Relaxed structures from a DFT study of an O vacancy holding one H in amorphous In-Ga-Zn oxide (In:Ga:Zn = 1:1:2)

They can include metastable forms and reference structures, such as a clean host or a free molecule. Learned potentials proposed many of the starting structures, and made any amorphous part.

A periodic cell (Ga18HIn18O89Zn36, charge -1), relaxed in HSE06:
162
Lattice="12.7268 0 0 0 12.7268 0 0 0 12.7268" pbc="T T T"
In 4.148 2.365 0.088
Ga 5.63 11.695 0.312
Zn 10.812 9.959 0.477
O 4.469 0.406 0.628
O 6.183 9.867 0.615
Ga 10.554 2.348 0.776
Ga 2.109 5.03 0.814
O 11.185 0.359 0.908
Zn 7.829 0.915 0.924
In 5.598 5.756 0.921
O 3.509 6.247 0.9
O 7.811 4.974 0.99
O 12.285 8.687 0.978
Zn 0.507 0.297 1.08
Ga 9.618 5.479 1.097
Zn 8.108 10.566 1.114
O 1.312 11.324 1.185
O 10.847 4.105 1.433
O 0.555 2.101 1.674
Zn 2.785 7.976 1.656
O 6.649 1.918 2.051
O 8.614 12.211 2.239
O 5.907 11.662 2.343
O 10.815 10.668 2.366
O 3.763 2.536 2.482
Zn 7.167 3.707 2.475
O 1.556 4.707 2.516
O 5.783 7.55 2.452
O 10.23 1.831 2.645
O 9.367 6.516 2.569
Ga 10.463 12.556 2.559
In 4.962 0.803 2.685
O 8.176 9.283 2.702
In 5.558 9.605 2.664
O 3.437 9.765 2.705
Ga 2.275 11.222 2.702
In 12.456 3.786 2.773
O 5.636 4.895 2.853
Zn 7.712 7.382 2.892
Zn 12.638 8.822 2.875
Zn 1.967 1.92 3.047
O 1.607 7.761 3.241
O 2.861 0.093 3.353
Ga 9.78 9.716 3.544
O 12.028 5.505 3.943
Ga 10.56 6.608 3.922
O 11.018 8.382 3.898
O 0.955 10.462 3.911
Zn 1.616 5.921 4.042
In 7.377 11.913 3.995
Ga 9.364 2.426 4.115
In 4.343 3.686 4.096
O 8.241 3.818 4.075
O 11.494 12.633 4.146
In 5.159 6.625 4.292
O 0.657 2.684 4.414
O 3.509 5.489 4.63
O 5.62 0.465 4.704
O 8.311 0.935 4.67
In 2.469 9.121 4.698
O 6.31 10.149 4.699
O 7.15 6.973 4.862
O 8.964 10.554 5.012
O 4.347 8.362 5.12
Ga 12.532 11.421 5.051
Zn 12.097 1.483 5.228
Zn 3.666 0.158 5.266
Zn 7.942 5.175 5.437
O 9.814 5.951 5.436
Zn 6.755 1.925 5.514
O 3.328 2.179 5.539
Zn 7.569 8.836 5.508
O 5.787 3.588 5.612
O 10.425 2.462 5.658
O 3.474 10.978 5.669
Zn 11.885 5.368 5.943
O 1.164 5.261 5.971
Ga 4.925 9.935 5.957
O 11.737 10.087 6.029
O 0.645 12.706 6.088
Zn 9.344 0.825 6.296
In 1.718 3.302 6.254
O 1.572 8.308 6.345
Ga 12.657 8.785 6.944
O 11.64 7.263 7.04
O 8.714 8.628 7.046
In 9.881 10.385 7.007
Zn 4.699 2.888 7.074
Zn 2.112 6.561 7.074
Zn 9.566 6.767 7.146
O 8.005 1.95 7.171
O 10.411 12.338 7.162
Zn 9.531 3.465 7.427
O 8.28 5.026 7.441
O 0.374 2.31 7.527
O 5.672 9.526 7.557
O 11.307 4.672 7.653
O 3.925 6.555 7.724
Ga 0.713 0.524 7.803
O 5.348 1.29 7.94
O 3.126 3.672 8.018
Ga 7.108 1.108 8.541
Zn 5.051 7.913 8.528
O 0.188 9.565 8.575
Ga 11.797 6.306 8.674
Zn 10.506 0.365 8.849
O 0.981 6.583 8.837
O 7.56 12.059 8.845
O 2.261 0.496 8.938
Ga 3.935 5.173 8.894
Zn 6.005 10.839 8.933
O 10.226 2.353 9.006
O 5.635 4.408 9.013
Ga 7.273 5.3 8.995
O 6.824 7.092 9.016
In 12.018 3.348 9.172
O 9.953 7.002 9.171
In 8.392 8.453 9.165
O 9.809 10.069 9.222
O 12.471 12.663 9.294
In 4.371 0.068 9.385
Zn 2.596 2.542 9.574
In 1.604 8.468 9.621
O 3.677 8.491 9.979
Zn 11.567 9.715 10.044
O 7.234 1.998 10.132
O 11.766 5.225 10.203
O 1.024 3.319 10.251
O 7.04 9.672 10.29
Ga 1.326 12.305 10.319
Zn 5.648 3.056 10.398
O 8.269 4.705 10.474
O 3.166 5.542 10.494
O 9.732 0.168 10.603
O 4.09 1.864 10.629
Zn 1.185 5.324 10.608
Zn 9.094 2.112 10.665
Zn 9.907 5.717 10.725
O 1.922 10.647 10.693
In 8.408 11.299 10.766
O 0.032 8.353 11.022
Zn 3.665 9.945 11.314
In 11.526 0.2 11.581
Zn 3.759 7.035 11.597
O 11.88 10.867 11.678
O 0.94 0.58 11.796
H 4.646 11.122 11.754
O 11.505 2.341 11.862
Zn 6.457 8.69 11.852
O 5.696 7.012 12.025
Zn 0.736 2.629 12.142
Zn 7.593 3.866 12.129
O 5.615 3.797 12.35
O 9.131 10.033 12.315
O 7.246 12.258 12.366
O 0.839 5.785 12.476
O 10.265 6.469 12.456
Zn 12.134 7.058 12.455
In 0.883 9.806 12.458
O 2.726 8.73 12.597
O 8.851 2.332 12.659
O 2.431 3.426 12.7

A periodic cell (Ga18HIn18O89Zn36, charge +1), relaxed in r2SCAN:
162
Lattice="12.7268 0 0 0 12.7268 0 0 0 12.7268" pbc="T T T"
O 2.706 3.51 0.179
Ga 10.65 2.487 0.402
Ga 5.657 11.726 0.372
In 4.549 2.329 0.541
Zn 10.734 9.793 0.484
O 4.363 0.233 0.742
O 11.116 0.637 0.851
Zn 7.867 1.06 0.851
Zn 0.566 0.292 1.028
O 7.8 4.968 0.967
Ga 2.087 5.07 0.989
In 5.688 5.91 0.996
O 3.525 6.261 0.982
O 12.212 8.563 1.021
Ga 9.577 5.514 1.051
O 10.847 4.12 1.242
O 1.145 11.254 1.172
Zn 8.284 10.825 1.273
O 0.638 2.122 1.481
Zn 2.811 7.992 1.706
O 6.389 1.965 1.761
O 10.726 10.781 2.241
O 6.047 11.337 2.229
O 8.691 12.548 2.262
Zn 7.115 3.669 2.434
O 5.95 7.603 2.374
O 9.375 6.58 2.525
Ga 10.565 12.689 2.54
O 3.771 2.322 2.609
O 1.503 4.548 2.616
O 3.403 9.765 2.604
Ga 2.139 11.106 2.665
In 4.796 0.439 2.844
In 12.299 3.663 2.759
O 8.203 9.464 2.776
O 5.57 4.83 2.851
Zn 12.714 8.673 2.908
Zn 1.893 1.932 2.995
O 10.683 2.072 3.045
Zn 7.805 7.548 3.003
In 5.469 9.528 3.142
O 2.653 0.009 3.337
O 1.661 7.675 3.299
Ga 9.87 9.798 3.569
O 11.987 5.453 3.887
Ga 10.571 6.617 3.879
O 11.04 8.402 3.907
O 0.948 10.304 3.926
O 8.239 3.936 3.964
In 7.591 11.897 4.037
In 4.266 3.609 4.113
Zn 1.597 5.847 4.067
O 11.68 12.587 4.065
Ga 9.365 2.569 4.208
In 5.174 6.488 4.21
O 0.617 2.585 4.419
O 5.762 0.223 4.621
O 8.365 1.069 4.67
O 3.483 5.414 4.683
O 4.571 8.379 4.726
In 2.63 9.076 4.761
O 7.123 6.923 4.924
O 6.448 10.281 4.946
O 9.259 10.879 4.939
Zn 11.825 1.549 4.979
Ga 12.588 11.345 5.037
Zn 2.769 0.066 5.381
O 9.866 5.946 5.437
Zn 6.677 1.753 5.475
Zn 7.982 5.18 5.453
O 3.446 10.964 5.497
O 3.186 1.998 5.62
O 5.716 3.399 5.578
O 10.34 2.548 5.836
Zn 11.873 5.318 5.9
O 1.13 5.204 5.952
Zn 6.947 8.584 5.998
O 11.769 10.07 6.059
O 0.891 12.478 6.109
Ga 5.136 10.9 6.153
In 1.582 3.217 6.279
O 1.666 8.289 6.389
Zn 9.214 0.914 6.456
Ga 0.01 8.793 6.946
In 9.886 10.447 6.94
Zn 4.634 2.637 6.958
Zn 2.089 6.494 7.03
Zn 9.733 7.021 6.978
O 11.742 7.243 7.024
O 8.673 8.695 7.006
O 10.467 12.424 7.123
O 7.563 1.477 7.21
H 5.485 12.011 7.2
O 8.275 4.823 7.373
O 5.609 9.36 7.367
Zn 9.785 3.621 7.475
O 3.936 6.542 7.594
O 0.439 2.155 7.695
O 11.54 4.578 7.679
Ga 0.641 0.332 7.814
O 3.118 3.655 7.941
O 4.958 1.565 8.502
Zn 5.024 7.843 8.524
Ga 11.883 6.2 8.642
O 0.257 9.581 8.578
Ga 6.715 0.882 8.686
Ga 3.965 5.148 8.716
Zn 6.333 10.429 8.701
O 6.885 7.071 8.836
O 2.247 0.188 8.856
Zn 10.471 0.325 8.861
Ga 7.32 5.274 8.891
O 1.048 6.509 8.853
O 10.231 2.34 8.967
O 5.646 4.485 9.089
O 10.032 6.855 9.06
In 8.56 8.337 9.165
O 9.861 10.07 9.172
O 7.258 11.935 9.165
O 12.425 12.506 9.348
In 2.908 2.079 9.382
In 12.118 3.175 9.392
In 1.631 8.434 9.622
O 3.712 8.448 9.957
Zn 11.597 9.71 10
Zn 5.687 2.858 10.085
O 7.207 1.808 10.225
O 11.844 5.141 10.234
O 7.223 9.517 10.233
O 1.323 3.234 10.291
Ga 1.373 12.159 10.304
O 8.305 4.644 10.38
O 3.226 5.601 10.402
Zn 9.043 2.123 10.529
O 9.709 0.137 10.613
Zn 1.173 5.303 10.594
Zn 9.958 5.62 10.68
O 1.941 10.522 10.769
In 8.408 11.242 10.868
O 12.713 8.277 10.989
O 4.121 2.287 11.059
Zn 3.634 9.878 11.41
In 11.564 0.135 11.533
Zn 3.852 4.239 11.501
O 11.67 2.341 11.558
Zn 3.717 7.147 11.662
Zn 6.381 8.703 11.707
O 11.782 10.786 11.716
O 1.007 0.504 11.758
Zn 7.513 3.986 12.025
O 5.653 7.056 12.007
Zn 1.042 2.556 12.169
O 5.259 10.215 12.218
O 10.239 6.468 12.376
Zn 12.133 6.962 12.432
O 8.982 9.941 12.447
O 8.87 2.427 12.54
O 5.569 4.066 12.482
O 0.888 5.713 12.487
In 0.788 9.698 12.476
O 7.335 12.201 12.536
O 2.605 8.597 12.598

A periodic cell (Ga18HIn18O89Zn36, charge +1), relaxed in HSE06:
162
Lattice="12.7268 0 0 0 12.7268 0 0 0 12.7268" pbc="T T T"
O 2.71 3.508 0.189
Ga 10.647 2.485 0.403
Ga 5.65 11.731 0.361
Zn 10.742 9.82 0.482
In 4.557 2.346 0.551
O 4.38 0.256 0.742
O 11.113 0.639 0.864
Zn 7.859 1.062 0.863
Zn 0.555 0.29 1.027
O 7.806 4.984 0.962
Ga 2.085 5.071 0.982
In 5.679 5.92 0.994
O 3.52 6.26 0.98
O 12.226 8.585 1.015
Ga 9.585 5.513 1.055
O 1.152 11.255 1.177
O 10.838 4.105 1.256
Zn 8.268 10.825 1.285
O 0.639 2.121 1.493
Zn 2.813 7.997 1.7
O 6.387 1.983 1.759
O 10.719 10.785 2.246
O 6.04 11.313 2.204
O 8.687 12.543 2.274
Zn 7.124 3.694 2.426
O 5.944 7.615 2.371
O 9.373 6.569 2.53
Ga 10.558 12.683 2.549
O 3.783 2.33 2.622
O 1.48 4.564 2.6
O 3.402 9.771 2.601
Ga 2.142 11.109 2.668
In 4.8 0.444 2.829
In 12.3 3.665 2.758
O 5.578 4.85 2.845
O 8.212 9.457 2.778
Zn 12.713 8.675 2.907
Zn 1.901 1.942 3.001
Zn 7.802 7.549 2.997
O 10.688 2.074 3.071
In 5.455 9.532 3.142
O 2.668 0.008 3.331
O 1.663 7.682 3.297
Ga 9.871 9.796 3.568
O 11.967 5.438 3.892
Ga 10.566 6.611 3.881
O 11.035 8.396 3.894
O 0.955 10.315 3.93
O 8.234 3.928 3.974
In 7.595 11.886 4.042
In 4.298 3.618 4.105
Zn 1.621 5.843 4.06
O 11.674 12.577 4.072
Ga 9.355 2.564 4.217
In 5.175 6.504 4.193
O 0.615 2.594 4.418
O 5.771 0.201 4.582
O 8.366 1.057 4.66
O 3.507 5.41 4.656
O 4.556 8.379 4.707
In 2.625 9.077 4.754
Zn 11.812 1.561 4.946
O 7.108 6.921 4.92
O 6.442 10.272 4.934
O 9.251 10.864 4.941
Ga 12.592 11.347 5.045
Zn 2.765 0.051 5.378
O 9.862 5.963 5.443
Zn 6.673 1.716 5.475
Zn 7.99 5.186 5.462
O 3.448 10.948 5.498
O 3.163 1.989 5.63
O 5.7 3.35 5.576
O 10.326 2.536 5.84
O 1.152 5.19 5.947
Zn 11.892 5.322 5.897
Zn 6.962 8.585 5.993
O 11.777 10.066 6.06
O 0.897 12.463 6.126
Ga 5.134 10.87 6.153
In 1.578 3.208 6.276
Zn 9.212 0.903 6.445
O 1.667 8.287 6.371
Ga 0.026 8.796 6.946
In 9.9 10.443 6.935
Zn 4.602 2.616 6.957
Zn 2.08 6.498 7.038
Zn 9.774 7.058 6.965
O 11.769 7.241 7.02
O 8.685 8.704 6.997
O 10.443 12.408 7.134
O 7.54 1.39 7.199
H 5.48 12.001 7.188
O 8.253 4.78 7.376
O 5.618 9.358 7.371
Zn 9.793 3.621 7.479
O 3.926 6.523 7.605
O 0.443 2.159 7.693
O 11.547 4.578 7.67
Ga 0.658 0.342 7.819
O 3.113 3.646 7.96
O 4.952 1.563 8.513
Zn 5.021 7.829 8.503
Ga 11.887 6.192 8.636
O 0.274 9.572 8.576
Ga 6.702 0.869 8.697
Ga 3.96 5.137 8.729
Zn 6.305 10.416 8.738
O 6.899 7.073 8.817
O 2.244 0.21 8.882
Zn 10.492 0.325 8.864
Ga 7.32 5.275 8.889
O 1.043 6.519 8.86
O 10.249 2.335 8.974
O 10.046 6.866 9.049
O 5.641 4.503 9.113
In 8.569 8.337 9.143
O 9.874 10.051 9.143
O 7.186 11.932 9.241
O 12.433 12.512 9.342
In 2.91 2.087 9.401
In 12.122 3.174 9.385
In 1.623 8.433 9.632
O 3.694 8.447 9.945
Zn 11.605 9.723 9.993
Zn 5.681 2.852 10.067
O 7.223 1.839 10.192
O 11.843 5.127 10.217
O 7.255 9.496 10.232
O 1.311 3.221 10.295
Ga 1.359 12.168 10.311
O 8.302 4.68 10.387
O 3.221 5.595 10.408
Zn 9.055 2.099 10.537
O 9.71 0.112 10.612
Zn 1.168 5.295 10.595
Zn 9.965 5.64 10.677
O 1.931 10.538 10.772
In 8.383 11.248 10.887
O 12.725 8.295 10.994
O 4.124 2.303 11.064
Zn 3.624 9.88 11.393
In 11.55 0.138 11.544
Zn 3.859 4.247 11.518
O 11.655 2.328 11.562
Zn 3.714 7.154 11.658
Zn 6.384 8.717 11.711
O 11.793 10.8 11.714
O 0.984 0.503 11.763
Zn 7.52 4.003 12.024
O 5.644 7.078 12.028
Zn 1.041 2.549 12.176
O 5.264 10.254 12.156
O 10.258 6.457 12.386
Zn 12.147 6.981 12.441
O 8.872 2.424 12.544
O 5.572 4.076 12.496
O 0.889 5.714 12.485
In 0.795 9.714 12.474
O 8.982 9.969 12.454
O 7.326 12.212 12.542
O 2.604 8.609 12.593

A periodic cell (Ga18HIn18O89Zn36, charge +1), relaxed in r2SCAN:
162
Lattice="12.7268 0 0 0 12.7268 0 0 0 12.7268" pbc="T T T"
In 4.417 2.388 0.359
Ga 5.604 11.854 0.358
Zn 10.792 9.934 0.473
O 4.284 0.301 0.713
Ga 10.588 2.393 0.698
Ga 2.077 4.922 0.821
O 11.158 0.447 0.894
Zn 7.822 1.011 0.89
In 5.594 5.757 0.929
O 3.474 6.143 0.948
Zn 0.532 0.285 1.042
O 7.797 4.998 1
Ga 9.606 5.519 1.048
O 12.216 8.641 0.983
O 1.222 11.274 1.133
Zn 8.251 10.806 1.182
O 10.877 4.171 1.284
O 0.566 2.119 1.528
Zn 2.73 7.88 1.635
O 6.349 1.946 1.757
O 5.985 11.412 2.187
O 10.788 10.774 2.34
O 8.656 12.451 2.257
Zn 7.099 3.643 2.414
O 5.82 7.591 2.372
O 3.74 2.463 2.529
O 1.513 4.559 2.507
O 9.38 6.585 2.511
O 3.366 9.726 2.6
Ga 2.195 11.165 2.633
Ga 10.548 12.677 2.601
O 10.461 2.024 2.718
O 8.167 9.41 2.659
In 4.832 0.628 2.813
In 12.333 3.693 2.775
Zn 7.742 7.476 2.784
O 5.608 4.862 2.863
Zn 12.647 8.784 2.859
Zn 1.901 1.974 2.992
In 5.434 9.549 2.952
O 1.582 7.69 3.233
O 2.732 0.045 3.333
Ga 9.816 9.756 3.516
O 12.02 5.491 3.881
Ga 10.577 6.629 3.869
O 11.02 8.409 3.893
O 0.917 10.406 3.863
O 8.155 3.803 4.015
Zn 1.562 5.835 3.994
In 7.5 11.955 4.021
Ga 9.424 2.53 4.132
In 4.289 3.656 4.13
In 5.186 6.573 4.244
O 11.579 12.725 4.204
O 0.637 2.646 4.402
O 5.82 0.417 4.596
O 3.48 5.508 4.605
O 8.445 1.013 4.669
In 2.457 9.066 4.661
O 7.177 7.011 4.796
O 6.378 10.245 4.8
O 4.476 8.484 4.88
O 9.028 10.63 4.973
Ga 12.592 11.442 5.032
Zn 2.896 0.075 5.373
Zn 12.073 1.577 5.377
Zn 7.964 5.208 5.353
O 9.827 5.924 5.37
Zn 6.803 1.944 5.465
O 3.239 2.029 5.546
Zn 7.594 8.846 5.457
O 5.702 3.495 5.642
O 3.398 10.926 5.552
O 10.422 2.628 5.706
O 1.123 5.224 5.923
Zn 11.852 5.279 5.874
Ga 4.915 10.045 5.955
O 11.773 10.111 5.989
O 0.951 12.555 6.086
In 1.712 3.278 6.311
Zn 9.375 0.922 6.352
O 1.624 8.307 6.371
Ga 12.671 8.789 6.9
In 9.933 10.478 6.949
Zn 4.598 2.649 7.047
Zn 2.069 6.504 7.017
Zn 9.612 6.805 7.05
O 11.658 7.259 6.97
O 8.764 8.674 6.962
O 10.539 12.432 7.099
O 7.97 1.966 7.179
O 0.249 2.161 7.394
Zn 9.541 3.524 7.425
O 8.284 5.092 7.378
O 11.348 4.654 7.629
O 3.933 6.54 7.571
O 5.549 9.602 7.592
Ga 0.805 0.444 7.825
O 3.133 3.656 7.909
O 5.338 1.214 8.055
Zn 4.865 7.977 8.369
O 0.162 9.581 8.539
Ga 7.118 1.109 8.572
Ga 11.799 6.29 8.603
Ga 3.964 5.116 8.697
Zn 10.56 0.383 8.835
O 0.989 6.556 8.801
O 2.321 0.23 8.896
Ga 7.297 5.309 8.932
O 7.531 12.034 8.871
O 10.214 2.369 8.968
O 5.672 4.442 9.009
Zn 5.934 10.891 9.001
O 9.959 7.015 9.091
O 6.816 7.151 9.064
In 8.489 8.525 9.053
In 12.048 3.292 9.165
O 9.834 10.152 9.178
O 12.486 12.621 9.299
In 4.343 0.163 9.594
In 1.567 8.473 9.581
O 3.646 8.323 9.943
Zn 11.563 9.707 10.016
O 7.292 2.006 10.165
O 11.745 5.231 10.163
O 1.018 3.33 10.297
O 7.029 9.62 10.255
Ga 1.364 12.23 10.318
Zn 5.737 3.107 10.407
O 8.261 4.79 10.448
O 3.161 5.305 10.374
Zn 2.897 3.276 10.538
Zn 1.052 5.381 10.543
O 9.73 0.179 10.572
Zn 9.163 2.134 10.664
Zn 9.918 5.758 10.681
O 1.963 10.553 10.735
In 8.432 11.293 10.746
O 4.225 1.928 10.832
Zn 6.366 7.904 10.837
O 12.697 8.298 10.976
Zn 3.647 9.735 11.338
In 11.536 0.162 11.554
Zn 3.526 6.842 11.628
O 11.468 2.328 11.738
H 5.991 10.073 11.673
O 11.842 10.822 11.664
O 0.946 0.533 11.779
O 5.444 7.002 12.05
Zn 7.633 3.935 12.097
Zn 0.726 2.564 12.15
O 5.661 3.912 12.334
O 5.237 10.221 12.283
O 0.898 5.793 12.438
O 10.232 6.531 12.403
Zn 12.12 7.012 12.443
In 0.833 9.728 12.438
O 9.091 10.101 12.364
O 7.27 12.215 12.446
O 2.576 3.373 12.628
O 2.603 8.538 12.555
O 8.846 2.385 12.67

A periodic cell (Ga18HIn18O89Zn36, charge +1), relaxed in HSE06:
162
Lattice="12.7268 0 0 0 12.7268 0 0 0 12.7268" pbc="T T T"
Ga 5.603 11.848 0.35
In 4.414 2.391 0.358
Zn 10.8 9.956 0.476
O 4.308 0.316 0.713
Ga 10.576 2.376 0.733
Ga 2.084 4.93 0.807
O 11.166 0.425 0.911
Zn 7.813 1.001 0.902
In 5.588 5.745 0.919
O 3.477 6.148 0.929
Zn 0.523 0.287 1.039
O 7.803 4.999 0.996
O 12.231 8.66 0.981
Ga 9.611 5.508 1.06
O 1.234 11.28 1.135
Zn 8.234 10.792 1.183
O 10.864 4.15 1.33
O 0.562 2.126 1.54
Zn 2.739 7.89 1.626
O 6.351 1.947 1.771
O 5.98 11.387 2.167
O 10.779 10.772 2.348
O 8.644 12.426 2.27
Zn 7.106 3.654 2.413
O 5.809 7.606 2.373
O 3.752 2.468 2.534
O 1.52 4.585 2.493
O 9.376 6.577 2.514
O 3.367 9.735 2.607
Ga 2.197 11.168 2.635
Ga 10.533 12.667 2.61
O 10.418 1.981 2.715
O 8.174 9.397 2.659
In 4.842 0.635 2.801
In 12.363 3.723 2.767
O 5.612 4.876 2.849
Zn 7.736 7.474 2.775
Zn 12.652 8.781 2.861
Zn 1.909 1.977 2.992
In 5.42 9.551 2.958
O 1.596 7.703 3.233
O 2.745 0.047 3.32
Ga 9.813 9.748 3.512
O 12.017 5.499 3.878
Ga 10.573 6.629 3.865
O 11.018 8.405 3.879
O 0.923 10.415 3.869
O 8.162 3.792 4.019
Zn 1.591 5.846 3.99
In 7.495 11.937 4.019
Ga 9.407 2.503 4.135
In 4.31 3.661 4.117
In 5.187 6.587 4.222
O 11.575 12.712 4.21
O 0.632 2.666 4.389
O 5.817 0.386 4.573
O 3.51 5.502 4.589
O 8.431 0.988 4.673
In 2.457 9.075 4.658
O 7.166 7.005 4.788
O 6.37 10.236 4.793
O 4.468 8.483 4.874
O 9.017 10.603 4.974
Ga 12.592 11.439 5.039
Zn 12.074 1.582 5.345
Zn 7.979 5.211 5.346
Zn 2.887 0.068 5.359
O 9.828 5.942 5.369
Zn 7.598 8.84 5.449
Zn 6.794 1.902 5.476
O 3.221 2.031 5.537
O 3.397 10.917 5.548
O 5.693 3.452 5.624
O 10.41 2.598 5.701
O 1.145 5.227 5.915
Zn 11.874 5.314 5.871
Ga 4.91 10.039 5.95
O 11.777 10.108 5.998
O 0.946 12.555 6.088
In 1.719 3.286 6.297
O 1.617 8.306 6.349
Zn 9.368 0.909 6.351
Ga 12.679 8.787 6.903
In 9.935 10.457 6.942
Zn 4.581 2.638 7.038
Zn 2.068 6.515 7.027
O 11.664 7.26 6.972
O 8.758 8.672 6.967
Zn 9.612 6.799 7.058
O 10.496 12.402 7.114
O 7.968 1.947 7.189
O 0.275 2.173 7.386
Zn 9.54 3.511 7.428
O 8.285 5.086 7.385
O 11.354 4.658 7.613
O 3.928 6.543 7.59
O 5.53 9.609 7.591
Ga 0.82 0.457 7.821
O 3.133 3.67 7.889
O 5.34 1.227 8.076
Zn 4.854 7.986 8.38
O 0.171 9.566 8.541
Ga 7.118 1.116 8.593
Ga 11.797 6.291 8.599
Ga 3.965 5.112 8.697
Zn 10.577 0.378 8.839
O 0.979 6.568 8.805
O 2.319 0.238 8.906
Ga 7.302 5.314 8.941
O 7.52 12.047 8.911
O 10.243 2.367 8.971
O 5.674 4.461 9.024
In 8.494 8.529 9.047
Zn 5.935 10.895 9.002
In 12.065 3.302 9.123
O 9.965 7.024 9.092
O 6.834 7.156 9.082
O 9.832 10.14 9.168
O 12.494 12.627 9.278
In 4.334 0.177 9.598
In 1.553 8.47 9.598
O 3.62 8.325 9.945
Zn 11.567 9.721 10.014
O 11.742 5.219 10.139
O 7.316 2.038 10.166
O 1 3.321 10.297
O 7.048 9.618 10.259
Ga 1.346 12.237 10.313
Zn 5.737 3.106 10.404
O 3.156 5.304 10.369
O 8.259 4.81 10.459
Zn 1.039 5.373 10.542
O 9.74 0.165 10.575
Zn 2.882 3.286 10.56
Zn 9.189 2.121 10.679
Zn 9.928 5.764 10.683
O 1.943 10.568 10.736
O 4.222 1.939 10.834
In 8.433 11.294 10.754
Zn 6.411 7.898 10.863
O 12.7 8.313 10.985
Zn 3.625 9.75 11.327
In 11.522 0.164 11.576
Zn 3.547 6.852 11.617
H 5.973 10.104 11.616
O 11.848 10.834 11.663
O 0.92 0.534 11.773
O 11.445 2.314 11.778
Zn 7.639 3.927 12.099
O 5.462 7.003 12.061
Zn 0.703 2.563 12.151
O 5.232 10.243 12.237
O 5.661 3.903 12.349
O 0.891 5.784 12.436
O 10.253 6.502 12.416
In 0.834 9.746 12.439
O 9.097 10.114 12.364
O 7.267 12.212 12.447
Zn 12.13 7.03 12.455
O 2.574 3.369 12.637
O 2.594 8.555 12.553
O 8.845 2.375 12.687

A periodic cell (Ga18HIn18O89Zn36, charge +1), relaxed in r2SCAN:
162
Lattice="12.7268 0 0 0 12.7268 0 0 0 12.7268" pbc="T T T"
Ga 5.55 11.768 0.241
In 4.408 2.379 0.354
Zn 10.681 9.956 0.503
O 4.316 0.273 0.739
Ga 10.583 2.374 0.711
Ga 2.117 4.949 0.769
O 3.52 6.181 0.796
O 11.154 0.419 0.898
In 5.636 5.795 0.887
Zn 0.504 0.291 1.049
Zn 7.85 1.033 1.003
O 7.807 4.986 1.013
O 12.115 8.634 0.977
Ga 9.619 5.497 1.051
O 1.166 11.272 1.146
O 10.881 4.146 1.315
Zn 8.133 10.686 1.395
O 0.567 2.126 1.534
Zn 2.709 7.873 1.58
O 6.344 1.962 1.78
O 6.182 11.29 2.003
O 8.627 12.437 2.263
Zn 7.084 3.664 2.433
O 5.851 7.589 2.355
O 10.744 10.765 2.376
O 3.727 2.44 2.512
O 1.581 4.61 2.476
O 9.421 6.569 2.51
O 3.374 9.759 2.608
Ga 2.17 11.162 2.625
Ga 10.533 12.666 2.608
O 10.389 1.968 2.697
In 12.409 3.742 2.742
In 4.845 0.625 2.787
O 5.574 4.869 2.821
Zn 7.758 7.399 2.836
Zn 12.654 8.764 2.828
O 8.224 9.308 2.815
In 5.424 9.544 2.935
Zn 1.899 1.917 3.005
O 1.604 7.693 3.193
O 2.738 0.028 3.332
Ga 9.867 9.737 3.62
O 12.07 5.506 3.882
Ga 10.609 6.619 3.872
O 11.077 8.391 3.938
O 0.901 10.395 3.865
O 8.158 3.803 4.019
Zn 1.583 5.854 4.002
Ga 9.42 2.523 4.133
In 4.267 3.646 4.1
In 7.525 11.934 4.087
In 5.183 6.557 4.23
O 11.581 12.719 4.207
O 0.639 2.657 4.38
O 5.814 0.366 4.556
O 3.486 5.494 4.616
In 2.457 9.067 4.646
O 8.426 1.016 4.693
O 7.169 6.962 4.805
O 6.367 10.221 4.794
O 4.474 8.462 4.851
O 9.052 10.67 5.023
Ga 12.573 11.422 5.047
Zn 2.902 0.037 5.376
Zn 12.078 1.58 5.355
Zn 7.983 5.188 5.376
O 9.854 5.912 5.367
Zn 6.798 1.928 5.463
O 3.222 1.999 5.526
Zn 7.567 8.805 5.472
O 5.679 3.453 5.609
O 3.407 10.893 5.57
O 10.417 2.604 5.705
O 1.15 5.226 5.936
Zn 11.888 5.31 5.889
Ga 4.909 9.982 5.983
O 11.747 10.106 6.024
O 0.952 12.528 6.084
In 1.713 3.269 6.304
O 1.6 8.271 6.324
Zn 9.374 0.911 6.372
Ga 12.674 8.777 6.904
Zn 4.589 2.607 7.025
Zn 2.098 6.508 7.045
O 11.66 7.244 6.994
O 8.75 8.644 6.965
In 9.9 10.453 7.018
Zn 9.616 6.79 7.052
O 10.522 12.409 7.126
O 7.958 1.948 7.206
O 0.241 2.144 7.375
Zn 9.575 3.521 7.418
O 8.304 5.038 7.364
O 11.375 4.635 7.626
O 3.945 6.537 7.62
O 5.542 9.537 7.612
Ga 0.794 0.428 7.814
O 3.134 3.612 7.898
O 5.326 1.165 8.028
Ga 7.101 1.035 8.548
Zn 5.003 7.871 8.537
O 0.184 9.549 8.549
Ga 11.8 6.272 8.624
Ga 3.996 5.064 8.669
Zn 10.562 0.407 8.839
O 0.994 6.538 8.825
O 7.564 11.978 8.782
O 2.309 0.23 8.891
Ga 7.285 5.263 8.912
O 10.209 2.373 8.98
O 5.69 4.324 8.966
O 6.79 7.046 8.96
Zn 5.95 10.844 8.992
O 9.94 6.95 9.096
In 8.381 8.386 9.066
In 12.063 3.28 9.16
O 9.811 10.042 9.207
O 12.476 12.622 9.299
In 4.329 0.113 9.567
In 1.579 8.449 9.627
O 3.644 8.301 10.018
Zn 11.553 9.639 10.002
O 11.749 5.199 10.17
O 7.109 9.643 10.193
O 7.208 1.766 10.269
O 1.031 3.309 10.291
Ga 1.352 12.236 10.313
Zn 5.744 3.055 10.407
O 8.294 4.587 10.383
O 3.21 5.256 10.359
Zn 2.91 3.238 10.521
Zn 1.083 5.367 10.545
O 9.703 0.173 10.566
Zn 9.125 2.167 10.644
In 8.51 11.208 10.647
Zn 9.897 5.668 10.66
O 1.906 10.553 10.742
O 4.224 1.876 10.841
O 12.664 8.274 10.977
H 6.949 0.572 11.445
Zn 3.59 9.784 11.408
Zn 3.75 6.828 11.496
In 11.512 0.15 11.554
Zn 6.296 8.684 11.609
O 11.718 10.787 11.675
O 0.919 0.519 11.784
O 11.464 2.316 11.755
O 5.685 7 11.949
Zn 0.721 2.566 12.149
Zn 7.63 3.937 12.113
O 7.07 12.576 12.144
O 5.666 3.894 12.314
O 5.199 10.142 12.316
O 0.847 5.741 12.437
O 10.202 6.479 12.37
Zn 12.09 6.989 12.427
In 0.746 9.733 12.447
O 8.899 10.204 12.48
O 2.58 3.365 12.614
O 2.51 8.584 12.569
O 8.838 2.363 12.673
